Relaxed structures from a DFT study of Al(CH3CH(CH2)CH3)3I adsorbed on Al-terminated Al3Ta(110)

They can include metastable forms and reference structures, such as a clean host or a free molecule. Learned potentials proposed many of the starting structures, and made any amorphous part.

A slab (Al89C12H27ITa24), relaxed in rev-vdW-DF2 with the first 64 atoms held:
153
Lattice="13.8361 0 0 -3.2695 13.4442 0 0 0 30" pbc="T T F"
Al 2.39 0.84 6
Al 9.308 0.84 6
Al 0.252 2.521 6
Al 7.17 2.521 6
Al 5.032 4.201 6
Al 11.95 4.201 6
Al 2.893 5.882 6
Al 9.811 5.882 6
Al 0.755 7.562 6
Al 7.673 7.562 6
Al -1.383 9.243 6
Al 5.535 9.243 6
Al 3.397 10.923 6
Al 10.315 10.923 6
Al 1.259 12.604 6
Al 8.177 12.604 6
Al 0 0 7.36
Ta 6.918 0 7.36
Al 4.78 1.681 7.36
Ta 11.698 1.681 7.36
Ta 2.642 3.361 7.36
Al 9.56 3.361 7.36
Al 0.503 5.042 7.36
Ta 7.421 5.042 7.36
Ta -1.635 6.722 7.36
Al 5.283 6.722 7.36
Ta 3.145 8.403 7.36
Al 10.063 8.403 7.36
Al 1.007 10.083 7.36
Ta 7.925 10.083 7.36
Ta -1.131 11.764 7.36
Al 5.787 11.764 7.36
Al 2.39 0.84 8.72
Al 9.308 0.84 8.72
Al 0.252 2.521 8.72
Al 7.17 2.521 8.72
Al 5.032 4.201 8.72
Al 11.95 4.201 8.72
Al 2.893 5.882 8.72
Al 9.811 5.882 8.72
Al 0.755 7.562 8.72
Al 7.673 7.562 8.72
Al -1.383 9.243 8.72
Al 5.535 9.243 8.72
Al 3.397 10.923 8.72
Al 10.315 10.923 8.72
Al 1.259 12.604 8.72
Al 8.177 12.604 8.72
Ta 0 0 10.079
Al 6.918 0 10.079
Ta 4.78 1.681 10.079
Al 11.698 1.681 10.079
Al 2.642 3.361 10.079
Ta 9.56 3.361 10.079
Ta 0.503 5.042 10.079
Al 7.421 5.042 10.079
Al -1.635 6.722 10.079
Ta 5.283 6.722 10.079
Al 3.145 8.403 10.079
Ta 10.063 8.403 10.079
Ta 1.007 10.083 10.079
Al 7.925 10.083 10.079
Al -1.131 11.764 10.079
Ta 5.787 11.764 10.079
Al 2.396 0.845 11.416
Al 9.307 0.84 11.398
Al 0.253 2.523 11.413
Al 7.168 2.524 11.414
Al 5.032 4.204 11.436
Al 11.948 4.201 11.416
Al 2.893 5.88 11.396
Al 9.81 5.878 11.412
Al 0.756 7.561 11.414
Al 7.67 7.559 11.413
Al -1.383 9.243 11.414
Al 5.535 9.239 11.418
Al 3.398 10.924 11.414
Al 10.316 10.923 11.413
Al 1.26 12.61 11.416
Al 8.177 12.603 11.412
Ta 6.928 0.008 12.788
Ta 11.701 1.675 12.788
Ta 2.644 3.379 12.775
Ta 7.421 5.032 12.773
Ta 12.199 6.721 12.795
Ta 3.142 8.402 12.791
Ta 7.925 10.078 12.797
Ta -1.128 11.768 12.797
Al 0.009 0.006 13.005
Al 4.797 1.715 13.037
Al 9.556 3.351 13.006
Al 0.493 5.039 12.997
Al 5.273 6.698 13.005
Al 10.058 8.395 13.013
Al 1.011 10.09 13.006
Al 5.786 11.754 13.003
Al 9.321 0.819 14.027
Al 2.87 5.882 14.025
Al 9.797 5.872 14.048
Al 8.188 12.599 14.046
Al 2.398 0.86 14.056
Al 0.265 2.526 14.051
Al 7.19 2.528 14.084
Al 11.949 4.196 14.056
Al 7.665 7.541 14.052
Al 0.749 7.569 14.052
Al -1.382 9.245 14.052
Al 5.532 9.235 14.059
Al 3.399 10.931 14.054
Al 10.319 10.923 14.051
Al 1.267 12.617 14.055
Al 5.043 4.217 14.179
H 9.09 1.056 16.087
H 8.002 3.336 16.189
H 6.776 2.001 16.337
C 7.645 2.5 16.828
I 4.64 4.663 16.855
H 9.277 5.113 16.943
H 7.132 6.515 16.91
H 10.403 2.926 17.026
H 4.757 1.336 17.142
C 8.76 1.492 17.084
H 10.161 6.593 17.401
H 4.141 13.258 17.427
H 8.023 7.963 17.46
C 10.021 2.119 17.67
H 3.739 0.048 17.832
H 10.817 1.366 17.778
C 9.611 5.724 17.801
C 7.491 7.058 17.801
C 8.296 0.28 17.887
H 5.823 12.966 17.946
C 4.163 1.047 18.024
H 3.325 1.76 18.098
Al 6.744 3.47 18.379
H 10.319 5.117 18.386
H 6.602 7.379 18.366
C 8.412 6.17 18.641
H 9.819 2.548 18.665
H 8.03 0.573 18.915
H 5.827 0.333 19.161
C 4.998 1.048 19.309
C 7.668 4.987 19.293
H 8.814 6.806 19.455
C 5.603 2.426 19.64
H 4.776 3.112 19.92
H 8.377 4.47 19.976
H 6.894 5.395 19.973
H 0.495 12.953 20.27
C 4.153 0.519 20.475
H 6.198 2.329 20.572
H 3.291 1.182 20.655
H 4.741 0.476 21.404

A slab (Al89C12H27ITa24), relaxed in rev-vdW-DF2 with the first 64 atoms held:
153
Lattice="13.8361 0 0 -3.2695 13.4442 0 0 0 30" pbc="T T F"
Al 2.39 0.84 6
Al 9.308 0.84 6
Al 0.252 2.521 6
Al 7.17 2.521 6
Al 5.032 4.201 6
Al 11.95 4.201 6
Al 2.893 5.882 6
Al 9.811 5.882 6
Al 0.755 7.562 6
Al 7.673 7.562 6
Al -1.383 9.243 6
Al 5.535 9.243 6
Al 3.397 10.923 6
Al 10.315 10.923 6
Al 1.259 12.604 6
Al 8.177 12.604 6
Al 0 0 7.36
Ta 6.918 0 7.36
Al 4.78 1.681 7.36
Ta 11.698 1.681 7.36
Ta 2.642 3.361 7.36
Al 9.56 3.361 7.36
Al 0.503 5.042 7.36
Ta 7.421 5.042 7.36
Ta -1.635 6.722 7.36
Al 5.283 6.722 7.36
Ta 3.145 8.403 7.36
Al 10.063 8.403 7.36
Al 1.007 10.083 7.36
Ta 7.925 10.083 7.36
Ta -1.131 11.764 7.36
Al 5.787 11.764 7.36
Al 2.39 0.84 8.72
Al 9.308 0.84 8.72
Al 0.252 2.521 8.72
Al 7.17 2.521 8.72
Al 5.032 4.201 8.72
Al 11.95 4.201 8.72
Al 2.893 5.882 8.72
Al 9.811 5.882 8.72
Al 0.755 7.562 8.72
Al 7.673 7.562 8.72
Al -1.383 9.243 8.72
Al 5.535 9.243 8.72
Al 3.397 10.923 8.72
Al 10.315 10.923 8.72
Al 1.259 12.604 8.72
Al 8.177 12.604 8.72
Ta 0 0 10.079
Al 6.918 0 10.079
Ta 4.78 1.681 10.079
Al 11.698 1.681 10.079
Al 2.642 3.361 10.079
Ta 9.56 3.361 10.079
Ta 0.503 5.042 10.079
Al 7.421 5.042 10.079
Al -1.635 6.722 10.079
Ta 5.283 6.722 10.079
Al 3.145 8.403 10.079
Ta 10.063 8.403 10.079
Ta 1.007 10.083 10.079
Al 7.925 10.083 10.079
Al -1.131 11.764 10.079
Ta 5.787 11.764 10.079
Al 2.392 0.841 11.415
Al 9.307 0.843 11.403
Al 0.251 2.522 11.413
Al 7.172 2.525 11.42
Al 5.032 4.203 11.409
Al 11.949 4.204 11.406
Al 2.893 5.882 11.409
Al 9.811 5.882 11.445
Al 0.755 7.56 11.414
Al 7.673 7.561 11.4
Al -1.388 9.239 11.415
Al 5.535 9.242 11.414
Al 3.399 10.925 11.415
Al 10.315 10.92 11.416
Al 1.26 12.608 11.414
Al 8.176 12.604 11.412
Ta 6.927 0.012 12.795
Ta 11.698 1.679 12.793
Ta 2.644 3.365 12.796
Ta 7.415 5.054 12.759
Ta 12.199 6.708 12.787
Ta 3.141 8.405 12.788
Ta 7.924 10.08 12.792
Ta -1.13 11.762 12.797
Al 4.792 1.695 13.023
Al 9.558 3.382 13.014
Al 0.507 5.041 12.998
Al 5.275 6.725 12.988
Al 10.049 8.369 13.026
Al 1.006 10.083 13.008
Al 5.788 11.761 13.002
Al -3.268 13.442 13.003
Al 9.313 0.826 14.036
Al 5.051 4.226 14.044
Al 11.962 4.207 14.038
Al 2.892 5.886 14.046
Al 7.649 7.548 14.026
Al 8.184 12.599 14.05
Al 2.393 0.841 14.053
Al 0.254 2.518 14.052
Al 7.18 2.545 14.097
Al 0.744 7.559 14.05
Al -1.388 9.229 14.053
Al 5.529 9.245 14.054
Al 3.399 10.932 14.055
Al 10.316 10.915 14.053
Al 1.266 12.609 14.052
Al 9.794 5.874 14.206
H 8.355 3.287 15.906
H 8.901 0.941 16.224
H 6.17 5.767 16.224
H 6.805 2.509 16.449
H 4.042 7.318 16.555
C 7.847 2.765 16.75
I 9.825 5.957 16.966
H 5.205 4.571 17.098
H 6.444 8.116 17.138
C 8.627 1.519 17.157
H 10.564 2.523 17.209
C 5.963 5.375 17.242
H 6.882 0.239 17.4
H 3.276 6.046 17.545
C 3.962 6.909 17.578
C 9.955 1.853 17.836
Al 7.586 4.423 17.915
C 7.769 0.553 17.973
H 10.54 0.939 18.024
C 5.346 6.497 18.093
H 3.5 7.685 18.21
C 6.269 7.717 18.154
H 5.067 13.095 18.248
H 7.253 7.47 18.58
H 9.785 2.355 18.801
H 5.828 8.525 18.759
H 7.42 1.031 18.902
H 5.216 6.121 19.127
H 5.654 2.997 19.424
C 8.012 4.481 19.857
H 9.106 4.489 20.017
H 7.662 5.47 20.218
H 7.844 2.422 20.481
C 5.87 3.26 20.475
C 7.373 3.39 20.737
H 5.356 4.212 20.689
H 5.412 2.484 21.108
C 7.633 3.641 22.227
H 8.711 3.713 22.433
H 7.169 4.589 22.542
H 7.218 2.836 22.854

A slab (Al89C12H27ITa24), relaxed in rev-vdW-DF2 with the first 64 atoms held:
153
Lattice="13.8361 0 0 -3.2695 13.4442 0 0 0 30" pbc="T T F"
Al 2.39 0.84 6
Al 9.308 0.84 6
Al 0.252 2.521 6
Al 7.17 2.521 6
Al 5.032 4.201 6
Al 11.95 4.201 6
Al 2.893 5.882 6
Al 9.811 5.882 6
Al 0.755 7.562 6
Al 7.673 7.562 6
Al -1.383 9.243 6
Al 5.535 9.243 6
Al 3.397 10.923 6
Al 10.315 10.923 6
Al 1.259 12.604 6
Al 8.177 12.604 6
Al 0 0 7.36
Ta 6.918 0 7.36
Al 4.78 1.681 7.36
Ta 11.698 1.681 7.36
Ta 2.642 3.361 7.36
Al 9.56 3.361 7.36
Al 0.503 5.042 7.36
Ta 7.421 5.042 7.36
Ta -1.635 6.722 7.36
Al 5.283 6.722 7.36
Ta 3.145 8.403 7.36
Al 10.063 8.403 7.36
Al 1.007 10.083 7.36
Ta 7.925 10.083 7.36
Ta -1.131 11.764 7.36
Al 5.787 11.764 7.36
Al 2.39 0.84 8.72
Al 9.308 0.84 8.72
Al 0.252 2.521 8.72
Al 7.17 2.521 8.72
Al 5.032 4.201 8.72
Al 11.95 4.201 8.72
Al 2.893 5.882 8.72
Al 9.811 5.882 8.72
Al 0.755 7.562 8.72
Al 7.673 7.562 8.72
Al -1.383 9.243 8.72
Al 5.535 9.243 8.72
Al 3.397 10.923 8.72
Al 10.315 10.923 8.72
Al 1.259 12.604 8.72
Al 8.177 12.604 8.72
Ta 0 0 10.079
Al 6.918 0 10.079
Ta 4.78 1.681 10.079
Al 11.698 1.681 10.079
Al 2.642 3.361 10.079
Ta 9.56 3.361 10.079
Ta 0.503 5.042 10.079
Al 7.421 5.042 10.079
Al -1.635 6.722 10.079
Ta 5.283 6.722 10.079
Al 3.145 8.403 10.079
Ta 10.063 8.403 10.079
Ta 1.007 10.083 10.079
Al 7.925 10.083 10.079
Al -1.131 11.764 10.079
Ta 5.787 11.764 10.079
Al 2.384 0.838 11.415
Al 9.309 0.841 11.396
Al 0.248 2.514 11.414
Al 7.171 2.521 11.415
Al 5.031 4.201 11.414
Al 11.947 4.2 11.414
Al 2.893 5.881 11.413
Al 9.811 5.884 11.416
Al 0.755 7.563 11.413
Al 7.677 7.564 11.415
Al -1.383 9.244 11.399
Al 5.537 9.247 11.414
Al 3.399 10.924 11.418
Al 10.311 10.925 11.414
Al 1.258 12.603 11.414
Al 8.173 12.603 11.434
Ta 6.917 0.004 12.791
Ta 11.68 1.674 12.775
Ta 2.637 3.357 12.797
Ta 7.42 5.044 12.796
Ta -1.63 6.72 12.787
Ta 3.149 8.404 12.797
Ta 7.934 10.086 12.772
Ta -1.138 11.754 12.786
Al 4.773 1.675 13.007
Al 9.559 3.372 12.998
Al 0.498 5.032 13.006
Al 5.288 6.73 13.011
Al 10.072 8.409 13.009
Al 1.016 10.087 13.004
Al 5.805 11.778 12.995
Al 10.536 13.42 13.042
Al 9.303 0.865 14.028
Al 0.76 7.554 14.048
Al -1.362 9.237 14.029
Al 2.379 0.83 14.052
Al 0.232 2.51 14.052
Al 7.161 2.525 14.053
Al 5.027 4.2 14.052
Al 11.945 4.187 14.051
Al 2.893 5.879 14.051
Al 9.816 5.886 14.058
Al 7.678 7.579 14.052
Al 5.553 9.257 14.054
Al 3.405 10.929 14.06
Al 10.31 10.908 14.086
Al 1.25 12.6 14.054
Al 8.151 12.587 14.172
H -1.756 9.405 16.083
H 10.83 11.582 16.235
H 9.674 10.173 16.271
H 13.106 1.165 16.822
C 10.492 10.692 16.817
I 7.359 12.681 16.82
H -1.789 13.354 17.025
H 7.588 9.403 17.096
C -2.183 9.74 17.082
H 10.372 7.979 17.234
H -0.625 11.258 17.224
H 0.031 2.67 17.406
H 2.246 1.436 17.532
C 13.367 1.74 17.727
H -1.791 7.722 17.795
H 6.649 8.04 17.757
C 11.217 8.447 17.765
C -1.009 10.401 17.798
C 1.718 0.54 17.9
H -0.185 9.684 17.94
C 7.025 9.054 17.976
H 6.153 9.72 18.087
H 12.421 2.017 18.218
Al 9.501 11.58 18.363
H -0.855 13.42 18.539
C 0.442 0.928 18.65
H 10.899 8.643 18.801
H -1.312 10.771 18.791
H 8.741 8.388 19.062
C 7.881 9.056 19.247
C 10.297 13.161 19.288
H 0.751 1.605 19.471
C 8.422 10.454 19.605
H 12.735 0.095 19.916
H 7.566 11.092 19.908
H -2.841 12.7 20.019
H 6.739 7.433 20.182
C 7.084 8.454 20.411
H 9.03 10.365 20.529
H 6.196 9.071 20.627
H 7.691 8.411 21.328

A slab (Al89C12H27ITa24), relaxed in rev-vdW-DF2 with the first 64 atoms held:
153
Lattice="13.8361 0 0 -3.2695 13.4442 0 0 0 30" pbc="T T F"
Al 2.39 0.84 6
Al 9.308 0.84 6
Al 0.252 2.521 6
Al 7.17 2.521 6
Al 5.032 4.201 6
Al 11.95 4.201 6
Al 2.893 5.882 6
Al 9.811 5.882 6
Al 0.755 7.562 6
Al 7.673 7.562 6
Al -1.383 9.243 6
Al 5.535 9.243 6
Al 3.397 10.923 6
Al 10.315 10.923 6
Al 1.259 12.604 6
Al 8.177 12.604 6
Al 0 0 7.36
Ta 6.918 0 7.36
Al 4.78 1.681 7.36
Ta 11.698 1.681 7.36
Ta 2.642 3.361 7.36
Al 9.56 3.361 7.36
Al 0.503 5.042 7.36
Ta 7.421 5.042 7.36
Ta -1.635 6.722 7.36
Al 5.283 6.722 7.36
Ta 3.145 8.403 7.36
Al 10.063 8.403 7.36
Al 1.007 10.083 7.36
Ta 7.925 10.083 7.36
Ta -1.131 11.764 7.36
Al 5.787 11.764 7.36
Al 2.39 0.84 8.72
Al 9.308 0.84 8.72
Al 0.252 2.521 8.72
Al 7.17 2.521 8.72
Al 5.032 4.201 8.72
Al 11.95 4.201 8.72
Al 2.893 5.882 8.72
Al 9.811 5.882 8.72
Al 0.755 7.562 8.72
Al 7.673 7.562 8.72
Al -1.383 9.243 8.72
Al 5.535 9.243 8.72
Al 3.397 10.923 8.72
Al 10.315 10.923 8.72
Al 1.259 12.604 8.72
Al 8.177 12.604 8.72
Ta 0 0 10.079
Al 6.918 0 10.079
Ta 4.78 1.681 10.079
Al 11.698 1.681 10.079
Al 2.642 3.361 10.079
Ta 9.56 3.361 10.079
Ta 0.503 5.042 10.079
Al 7.421 5.042 10.079
Al -1.635 6.722 10.079
Ta 5.283 6.722 10.079
Al 3.145 8.403 10.079
Ta 10.063 8.403 10.079
Ta 1.007 10.083 10.079
Al 7.925 10.083 10.079
Al -1.131 11.764 10.079
Ta 5.787 11.764 10.079
Al 2.39 0.84 11.413
Al 9.308 0.842 11.415
Al 0.252 2.521 11.413
Al 7.174 2.523 11.415
Al 5.035 4.205 11.415
Al 11.95 4.202 11.403
Al 2.897 5.883 11.416
Al 9.808 5.883 11.418
Al 0.755 7.561 11.413
Al 7.671 7.561 11.438
Al -1.388 9.24 11.408
Al 5.536 9.243 11.397
Al 3.398 10.924 11.414
Al 10.312 10.916 11.412
Al 1.259 12.603 11.414
Al 8.174 12.603 11.414
Ta 6.918 0.002 12.795
Ta 11.703 1.679 12.789
Ta 2.646 3.362 12.797
Ta 7.433 5.046 12.777
Ta 12.199 6.714 12.783
Ta 3.146 8.406 12.791
Ta 7.908 10.077 12.778
Ta -1.136 11.758 12.794
Al 4.785 1.687 13.009
Al 9.572 3.37 13.014
Al 0.512 5.043 13.002
Al 5.305 6.738 13.001
Al 10.032 8.376 13.041
Al 1.002 10.079 13.007
Al 5.786 11.774 12.997
Al 10.562 13.435 13.006
Al 0.258 2.512 14.049
Al 11.972 4.197 14.037
Al 0.749 7.557 14.05
Al -1.392 9.232 14.038
Al 5.531 9.267 14.028
Al 10.297 10.913 14.047
Al 2.39 0.835 14.05
Al 9.313 0.843 14.054
Al 7.175 2.536 14.051
Al 5.05 4.214 14.054
Al 2.902 5.887 14.057
Al 9.817 5.871 14.097
Al 3.389 10.928 14.053
Al 1.254 12.602 14.051
Al 8.173 12.59 14.052
Al 7.653 7.549 14.186
H 11.673 4.453 16.168
H 9.224 5.431 16.284
H 10.587 6.638 16.259
H 9.672 3.088 16.714
H 10.099 9.195 16.666
H -1.274 9.722 16.705
C 10.112 5.813 16.837
I 6.965 7.642 16.859
H 10.884 11.547 17.005
C 11.099 4.684 17.119
H -1.59 8.06 17.28
C 10.392 3.383 17.496
C -1.757 9.125 17.502
H 11.114 2.56 17.617
C 10.592 9.461 17.629
H -1.104 5.965 17.804
C 10.409 10.971 17.821
H 9.341 11.238 17.852
C 12.178 5.072 18.131
H -0.934 4.255 18.268
H 9.837 3.496 18.439
Al 9.255 6.825 18.388
H -1.227 9.36 18.441
C 9.946 8.653 18.772
H 10.868 11.297 18.769
H 11.732 5.292 19.116
H 9.067 9.204 19.159
H 7.771 4.974 19.287
H 10.652 8.614 19.624
C 8.491 5.642 19.799
H 9.319 4.976 20.114
H 5.906 6.604 20.105
H 6.97 8.027 20.182
C 6.644 7.128 20.732
C 7.835 6.227 21.064
H 9.236 7.866 21.412
H 6.134 7.466 21.647
H 7.448 5.385 21.67
C 8.85 6.975 21.933
H 9.708 6.333 22.186
H 8.393 7.313 22.875
